Relaxed surfaces of AlF3 (P4/nmm)

Miller indices refer to the conventional cell with roughly a = 10.2 Å, c = 7.2 Å. A slab's termination, or an adsorbate's site, needn't be the most stable one. Unless it was free, the lattice is the bulk crystal's, which may come from another functional.

A (211) slab (48 Al and 144 F atoms), relaxed in r2SCAN with the first 74 atoms held:
192
Lattice="12.4781 0 0 4.196 15.5605 0 0 0 25.5694" pbc="T T F"
F 3.951 5.665 10.703
F 13.167 13.443 10.684
F 11.439 3.806 10.811
F 9.435 11.618 10.839
F 7.294 3.884 10.879
Al 8.364 7.751 10.859
F 5.289 11.696 10.907
Al 4.223 15.531 10.859
F 3.562 2.059 11.034
F 12.778 9.837 11.015
F 15.275 12.046 11.21
F 9.379 2.474 11.321
F 9.406 14.122 11.347
F 5.328 14.218 11.373
Al 12.882 4.581 11.485
F 8.711 9.362 11.561
F 3.842 9.765 11.575
F 15.315 14.586 11.676
Al 7.64 2.419 11.817
F 9.751 7.075 11.909
Al 6.304 12.786 11.852
F 1.856 5.347 12.149
F 5.892 2.355 12.232
F 7.26 7.426 12.231
Al 14.242 13.153 12.171
F 3.182 7.466 12.323
F 7.35 11.379 12.297
F 0.374 0.892 12.355
F 11.848 5.69 12.447
Al 9.089 10.895 12.421
Al 3.556 5.702 12.457
F 10.837 10.494 12.543
F 3.951 3.96 12.667
F 13.167 11.721 12.668
F 7.983 0.963 12.752
Al 4.196 2.189 12.785
F 12.887 3.416 12.817
F 5.266 6.056 12.765
Al 12.533 9.97 12.785
F 7.321 13.883 12.805
F 4.441 0.419 12.902
F 11.899 8.218 12.901
F 14.229 9.445 13.026
Al 3.499 9.044 13.148
Al 9.032 14.237 13.113
F 13.218 14.249 13.123
F 8.018 3.486 13.214
F 9.406 12.473 13.247
F 2.5 2.024 13.338
F 5.238 8.56 13.273
F 5.328 12.513 13.338
Al 10.824 6.786 13.398
F 10.732 14.593 13.421
Al 6.284 7.154 13.717
F 15.315 12.864 13.66
Al 0.751 1.96 13.753
F 9.751 5.353 13.894
F 8.746 10.174 13.994
F 3.877 10.577 14.008
Al 12.184 15.358 14.085
F 11.491 1.905 14.248
F 7.26 5.721 14.196
F 3.182 5.817 14.223
F 9.791 7.893 14.359
F 4.83 2.32 14.535
F 12.288 10.103 14.554
F 1.098 0.495 14.69
Al 8.364 4.408 14.71
F 7.298 8.243 14.663
F 3.153 8.321 14.73
Al 4.223 12.188 14.71
F 9.431 0.573 14.758
F 11.899 6.496 14.886
F 8.637 14.274 14.867
F 8.311 15.419 6.205
F 7 11.735 6.429
F 4.005 13.719 6.584
F 10.933 7.636 7.147
F 4.354 5.251 7.222
F 12.921 5.944 7.184
F 6.708 9.153 7.2
F 9.154 9.831 7.254
F 11.931 13.159 7.341
F 13.322 9.705 7.525
Al 7.737 10.861 7.584
Al 4.62 0.251 7.687
F 6.256 0.846 7.726
F 7.888 5.565 7.804
F 1.678 2.421 8.112
Al 10.266 8.778 8.061
Al 15.881 13.595 8.076
F 14.219 13.742 8.332
F 11.457 2.932 8.422
F 7.268 2.982 8.445
F 8.788 12.049 8.409
Al 13.441 6.461 8.617
F 4.988 7.348 8.614
F 3.82 1.293 8.723
Al 5.929 8.756 8.674
Al 7.651 1.303 8.765
F 9.338 1.595 8.813
F 2.645 6.36 8.788
F 3.772 12.09 8.841
F 8.904 14.489 8.788
Al 4.248 5.404 8.869
Al 12.484 13.34 8.915
F 12.194 15.14 8.909
F 11.235 9.809 8.994
F 7.02 10.452 9.086
F 3.554 3.788 9.199
Al 7.667 4.688 9.217
F 4.683 9.826 9.158
Al 13.108 9.883 9.18
F 12.952 11.636 9.163
F 5.907 5.038 9.321
F 13.079 8.018 9.289
F 4.022 14.656 9.258
F 9.341 4.078 9.395
F 9.32 8.176 9.364
Al 2.469 2.351 9.569
F 14.833 10.062 9.624
F 10.86 13.117 9.623
Al 10.489 2.733 9.755
Al 9.122 13.077 9.893
F 12.862 5.677 10.037
F 6.885 8.26 9.999
F 1.468 0.843 10.129
F 11.329 1.188 10.35
F 8.134 6.134 10.25
Al 3.776 10.925 10.252
F 7.145 1.349 10.413
F 7.372 13.056 10.355
F 1.449 3.442 10.573
F 6.947 1.084 14.816
F 1.153 3.054 15.158
F 5.169 6.938 15.237
F 9.446 3.044 15.323
Al 8.814 8.997 15.427
F 4.51 13.784 15.388
F 5.728 11.592 15.502
F 6.932 3.446 15.579
Al 10.485 1.627 15.72
Al 3.417 6.919 15.721
F 11.961 14.676 15.771
Al 5.904 1.967 15.924
F 14.156 6.704 15.919
F 12.2 12.051 15.867
F 11.543 0.267 16.115
F 10.287 9.993 16.052
F 3.293 11.562 16.142
F 8.569 5.318 16.2
Al 12.104 10.216 16.308
F 6.757 15.029 16.343
F 4.968 0.526 16.376
F 7.694 10.048 16.383
Al 4.987 15.26 16.368
F 12.151 8.47 16.569
F 7.572 12.644 16.614
Al 12.509 6.673 16.703
F 8.893 7.805 16.688
F 13.894 10.129 16.657
F 10.024 13.161 16.67
Al 8.353 14.276 16.658
F 11.453 2.689 16.787
Al 13.161 3.126 16.818
F 12.709 4.786 16.772
F 3.817 5.558 16.876
F 3.388 8.265 17.027
Al 6.541 11.201 17.034
F 1.08 1.457 17.135
F 4.878 3.042 17.05
F 9.492 0.957 17.207
Al 3.212 10.079 17.242
F 5.021 10.113 17.198
F 7.087 1.335 17.271
F 10.834 6.462 17.255
Al 11.61 12.893 17.302
Al 12.328 15.472 17.366
F 13.193 13.812 17.533
F 2.248 3.564 17.629
Al 9.181 6.043 17.705
F 4.698 14.531 17.835
Al 3.857 4.158 17.873
F 11.688 11.245 17.933
F 13.218 6.797 18.221
F 8.497 14.513 18.29
F 11.221 14.485 18.298
F 9.638 4.556 18.351
F 6.68 11.385 18.655
F 8.059 6.647 18.751
F 2.874 10.496 18.786
F 4.248 4.37 19.422
